Relaxed point defects in SrNdGaO4 (Pnma)

Each is one defect in a periodic cell, named by the atoms that it adds and removes. Nearby atoms may have rearranged, and its site needn't be the most stable one. Unless it was free, the lattice is the bulk crystal's, which may come from another functional.

Hf in place of one Ga atom (Ga15HfNd16O64Sr16, charge +1), loosely relaxed in r2SCAN:
112
Lattice="0 -6.9176 -10.9229 0 6.9176 -10.9229 11.899 -6.9176 0" pbc="T T T"
Nd 9.234 -5.188 -19.08
Sr 5.949 -3.454 -19.118
Nd 2.63 -1.81 -19.108
O 0.545 -1.669 -18.085
O 9.87 -7.18 -17.916
O 7.199 -5.188 -17.886
O 3.896 -3.164 -17.577
O 3.875 -0.266 -17.579
O 1.239 1.729 -17.458
O 6.465 -1.719 -17.422
Ga 4.736 -1.708 -16.701
Nd 3.345 -5.187 -16.382
Nd 8.55 -1.721 -16.4
Sr 11.873 -6.945 -16.287
Sr 11.873 -3.434 -16.287
Ga 7.164 -5.187 -16.067
O 5.428 -5.188 -15.356
O 10.606 -8.679 -15.158
O 8.015 -6.631 -15.199
O 8.014 -3.744 -15.198
O 2.058 -3.741 -14.86
O 4.686 -1.711 -14.887
O 2.057 0.288 -14.813
O 2.056 3.167 -14.811
O 11.368 -5.19 -14.629
Ga 1.211 -5.184 -13.993
Ga 1.209 1.727 -13.933
Sr 5.974 -6.936 -13.677
Sr 5.975 -3.44 -13.677
Nd 2.618 -1.723 -13.661
Nd 9.274 -5.188 -13.63
Sr 5.971 -0.006 -13.637
Ga 10.659 -8.641 -13.347
Ga 10.657 -1.74 -13.347
O 0.511 -1.714 -12.658
O 0.509 5.171 -12.66
O 9.831 -10.091 -12.461
O 9.83 -0.288 -12.462
O 9.827 -7.209 -12.449
O 7.188 -5.188 -12.426
O 9.825 -3.171 -12.447
O 7.224 1.73 -12.416
O 1.271 -5.187 -12.169
O 3.921 -7.202 -12.146
O 3.922 -3.175 -12.147
O 3.899 -0.291 -12.118
O 1.262 1.728 -12.123
O 3.898 3.75 -12.117
O 6.482 -8.642 -11.942
O 6.483 -1.734 -11.943
Ga 4.747 -8.647 -11.24
Ga 4.748 -1.728 -11.241
Sr 11.865 -10.36 -11.034
Nd 3.409 -5.186 -11.049
Nd 8.552 -8.644 -10.899
Sr 11.888 -6.917 -10.926
Sr 11.889 -3.462 -10.926
Nd 8.552 -1.733 -10.899
Nd 3.345 1.73 -10.932
Ga 7.156 -5.188 -10.609
Ga 7.16 1.731 -10.601
O 5.413 -5.188 -9.902
O 5.423 1.73 -9.89
O 7.998 -10.661 -9.711
O 10.662 -8.682 -9.7
O 7.997 -6.627 -9.719
O 7.998 -3.75 -9.719
O 10.662 -1.697 -9.702
O 7.997 0.286 -9.712
O 4.68 -8.647 -9.424
O 2.081 -6.671 -9.438
O 2.083 -3.708 -9.44
O 4.68 -1.731 -9.425
O 2.047 0.292 -9.392
O 2.046 3.164 -9.392
O 11.343 -12.106 -9.286
O 11.365 -5.189 -9.224
Hf 1.223 -5.188 -8.486
Ga 1.196 1.727 -8.513
Sr 5.932 -6.911 -8.194
Nd 9.287 -5.188 -8.183
Sr 5.934 -3.465 -8.195
Nd 2.631 -1.652 -8.184
Sr 5.947 -0.004 -8.196
Ga 10.709 -8.678 -7.882
Ga 10.71 -1.702 -7.884
O 0.545 -1.791 -7.161
O 9.868 -10.117 -6.991
O 9.866 -7.227 -7.014
O 7.208 -5.188 -6.961
O 9.865 -3.151 -7.014
O 3.876 -3.195 -6.657
O 3.894 -0.294 -6.655
O 1.267 1.729 -6.697
O 6.464 -1.739 -6.499
Ga 4.735 -1.751 -5.779
Nd 8.55 -1.738 -5.478
Sr 0.004 -0.004 -5.473
Sr 0.003 3.461 -5.475
Nd 3.38 -5.188 -5.369
Ga 7.164 -5.188 -5.145
O 5.445 -5.188 -4.396
O 8.007 -6.632 -4.271
O 8.006 -3.743 -4.27
O 10.605 -8.618 -4.235
O 4.686 -1.749 -3.965
O 2.058 0.287 -3.934
O 11.375 -5.187 -3.771
Nd 9.285 -5.188 -2.744
Sr 5.971 -3.453 -2.713
Nd 2.617 -1.736 -2.739
Sr 11.867 -6.937 -0.112

Hf in place of one Ga atom (Ga15HfNd16O64Sr16, charge +1), loosely relaxed in HSE06:
112
Lattice="0 -6.9176 -10.9229 0 6.9176 -10.9229 11.899 -6.9176 0" pbc="T T T"
Nd 9.233 -5.188 -19.096
Sr 5.95 -3.453 -19.119
Nd 2.633 -1.815 -19.089
O 0.541 -1.668 -18.102
O 9.861 -7.178 -17.926
O 7.221 -5.188 -17.893
O 3.89 -3.158 -17.569
O 3.871 -0.263 -17.569
O 1.256 1.729 -17.468
O 6.465 -1.717 -17.407
Ga 4.732 -1.703 -16.695
Nd 3.341 -5.188 -16.366
Nd 8.555 -1.72 -16.412
Sr 11.877 -6.938 -16.291
Sr 11.877 -3.439 -16.291
Ga 7.168 -5.189 -16.075
O 5.429 -5.189 -15.373
O 10.589 -8.668 -15.164
O 8.019 -6.63 -15.209
O 8.018 -3.747 -15.209
O 4.668 -1.71 -14.882
O 2.063 -3.747 -14.849
O 2.066 0.293 -14.801
O 2.066 3.166 -14.801
O 11.372 -5.188 -14.616
Ga 1.214 -5.189 -13.986
Ga 1.216 1.729 -13.925
Sr 5.976 -6.936 -13.679
Sr 5.976 -3.442 -13.679
Nd 9.271 -5.189 -13.648
Nd 2.624 -1.723 -13.649
Sr 5.971 -0.005 -13.637
Ga 10.654 -8.635 -13.354
Ga 10.655 -1.741 -13.353
O 0.51 -1.714 -12.674
O 0.511 5.171 -12.674
O 9.828 -10.085 -12.473
O 9.82 -7.207 -12.459
O 9.822 -3.17 -12.46
O 9.828 -0.292 -12.473
O 7.21 -5.189 -12.433
O 7.242 1.729 -12.424
O 1.288 -5.189 -12.165
O 3.917 -7.197 -12.133
O 3.918 -3.179 -12.132
O 3.893 -0.297 -12.105
O 1.282 1.729 -12.116
O 3.893 3.756 -12.104
O 6.481 -8.642 -11.927
O 6.481 -1.735 -11.927
Ga 4.743 -8.644 -11.231
Ga 4.744 -1.731 -11.231
Sr 11.865 -10.358 -11.036
Nd 3.403 -5.187 -11.035
Nd 8.555 -8.643 -10.915
Sr 11.888 -6.916 -10.923
Sr 11.889 -3.461 -10.923
Nd 8.555 -1.734 -10.915
Nd 3.342 1.729 -10.917
Ga 7.163 -5.189 -10.617
Ga 7.162 1.729 -10.611
O 5.415 -5.188 -9.922
O 5.424 1.73 -9.906
O 8 -10.666 -9.723
O 10.64 -8.679 -9.705
O 8.004 -6.626 -9.731
O 8.004 -3.752 -9.732
O 10.64 -1.698 -9.705
O 8 0.288 -9.722
O 4.66 -8.645 -9.417
O 2.084 -6.659 -9.412
O 2.084 -3.72 -9.413
O 4.66 -1.731 -9.417
O 2.054 0.295 -9.375
O 2.053 3.162 -9.375
O 11.361 -12.106 -9.262
O 11.365 -5.188 -9.208
Hf 1.232 -5.189 -8.481
Ga 1.198 1.729 -8.503
Sr 5.931 -6.908 -8.195
Nd 9.281 -5.189 -8.201
Sr 5.932 -3.468 -8.195
Nd 2.634 -1.645 -8.166
Sr 5.949 -0.005 -8.196
Ga 10.7 -8.677 -7.888
Ga 10.7 -1.7 -7.888
O 0.542 -1.792 -7.179
O 9.862 -10.116 -7.003
O 9.857 -7.229 -7.021
O 7.227 -5.188 -6.968
O 9.856 -3.148 -7.022
O 1.283 1.729 -6.689
O 3.872 -3.197 -6.646
O 3.888 -0.302 -6.645
O 6.465 -1.742 -6.484
Ga 4.733 -1.757 -5.772
Sr 11.898 -3.456 -5.473
Nd 8.555 -1.74 -5.49
Sr 0 -0.005 -5.473
Nd 3.372 -5.188 -5.359
Ga 7.165 -5.188 -5.155
O 5.44 -5.188 -4.414
O 8.01 -6.629 -4.283
O 8.009 -3.747 -4.283
O 10.59 -8.626 -4.24
O 4.668 -1.75 -3.959
O 2.064 0.287 -3.927
O 11.374 -5.189 -3.755
Nd 9.279 -5.188 -2.759
Sr 5.971 -3.454 -2.714
Nd 2.624 -1.736 -2.726
Sr 11.865 -6.937 -0.113

Hf in place of one Ga atom (Ga15HfNd16O64Sr16, atomic moments summing to 0.3 μB), loosely relaxed in HSE06:
112
Lattice="0 -6.9176 -10.9229 0 6.9176 -10.9229 11.899 -6.9176 0" pbc="T T T"
Nd 9.252 -5.189 -19.099
Sr 5.952 -3.453 -19.119
Nd 2.624 -1.812 -19.09
O 0.533 -1.676 -18.104
O 9.854 -7.184 -17.929
O 7.23 -5.188 -17.901
O 3.889 -3.165 -17.57
O 3.868 -0.271 -17.563
O 1.26 1.729 -17.451
O 6.459 -1.719 -17.403
Ga 4.725 -1.71 -16.688
Nd 3.349 -5.188 -16.365
Nd 8.548 -1.718 -16.413
Sr 11.879 -6.938 -16.292
Sr 11.878 -3.44 -16.293
Ga 7.177 -5.189 -16.082
O 5.437 -5.189 -15.38
O 10.584 -8.669 -15.169
O 8.02 -6.632 -15.211
O 8.019 -3.745 -15.211
O 4.667 -1.716 -14.874
O 2.064 -3.745 -14.849
O 2.069 0.289 -14.797
O 2.069 3.17 -14.797
O 11.38 -5.188 -14.608
Ga 1.222 -5.188 -13.978
Ga 1.226 1.729 -13.921
Sr 5.972 -6.932 -13.674
Nd 9.278 -5.188 -13.651
Sr 5.972 -3.446 -13.674
Nd 2.616 -1.724 -13.649
Sr 5.969 -0.005 -13.638
Ga 10.646 -8.635 -13.359
Ga 10.647 -1.742 -13.359
O 0.502 -1.713 -12.68
O 0.502 5.17 -12.68
O 9.822 -10.084 -12.476
O 9.819 -7.205 -12.46
O 9.819 -3.173 -12.46
O 9.821 -0.293 -12.477
O 7.221 -5.189 -12.44
O 7.244 1.729 -12.429
O 1.29 -5.188 -12.157
O 3.914 -7.203 -12.131
O 3.914 -3.174 -12.131
O 3.893 -0.292 -12.105
O 1.286 1.729 -12.111
O 3.892 3.75 -12.105
O 6.474 -8.645 -11.923
O 6.474 -1.733 -11.924
Ga 4.735 -8.649 -11.226
Ga 4.736 -1.728 -11.226
Sr 11.862 -10.356 -11.036
Nd 3.416 -5.188 -11.044
Nd 8.549 -8.643 -10.914
Sr 11.891 -6.919 -10.923
Sr 11.892 -3.459 -10.923
Nd 8.549 -1.734 -10.914
Nd 3.349 1.729 -10.918
Ga 7.173 -5.189 -10.623
Ga 7.17 1.729 -10.615
O 5.426 -5.188 -9.932
O 5.431 1.73 -9.909
O 8.003 -10.665 -9.725
O 10.632 -8.674 -9.711
O 8.007 -6.627 -9.733
O 8.007 -3.75 -9.734
O 10.633 -1.703 -9.711
O 8.003 0.288 -9.724
O 4.657 -8.65 -9.411
O 2.082 -6.667 -9.42
O 2.083 -3.712 -9.42
O 4.658 -1.727 -9.411
O 2.058 0.296 -9.374
O 2.057 3.161 -9.375
O 11.373 -12.106 -9.263
O 11.372 -5.189 -9.206
Hf 1.25 -5.189 -8.463
Ga 1.206 1.729 -8.498
Sr 5.926 -6.906 -8.196
Nd 9.286 -5.189 -8.201
Sr 5.927 -3.47 -8.196
Nd 2.624 -1.648 -8.167
Sr 5.951 -0.005 -8.196
Ga 10.692 -8.672 -7.893
Ga 10.691 -1.705 -7.894
O 0.533 -1.784 -7.181
O 9.854 -10.111 -7.006
O 9.854 -7.223 -7.021
O 7.231 -5.188 -6.973
O 9.854 -3.154 -7.021
O 1.287 1.729 -6.683
O 3.869 -3.188 -6.641
O 3.888 -0.294 -6.646
O 6.458 -1.74 -6.48
Ga 4.726 -1.749 -5.766
Sr 11.896 -6.92 -5.47
Sr 11.896 -3.457 -5.471
Nd 8.548 -1.741 -5.49
Nd 3.375 -5.188 -5.365
Ga 7.174 -5.188 -5.159
O 5.448 -5.189 -4.422
O 8.013 -6.63 -4.283
O 8.012 -3.747 -4.282
O 10.584 -8.626 -4.246
O 4.667 -1.744 -3.952
O 2.064 0.286 -3.925
O 11.38 -5.188 -3.747
Nd 9.285 -5.188 -2.756
Sr 5.969 -3.454 -2.715
Nd 2.616 -1.735 -2.726
Sr 11.862 -6.938 -0.113
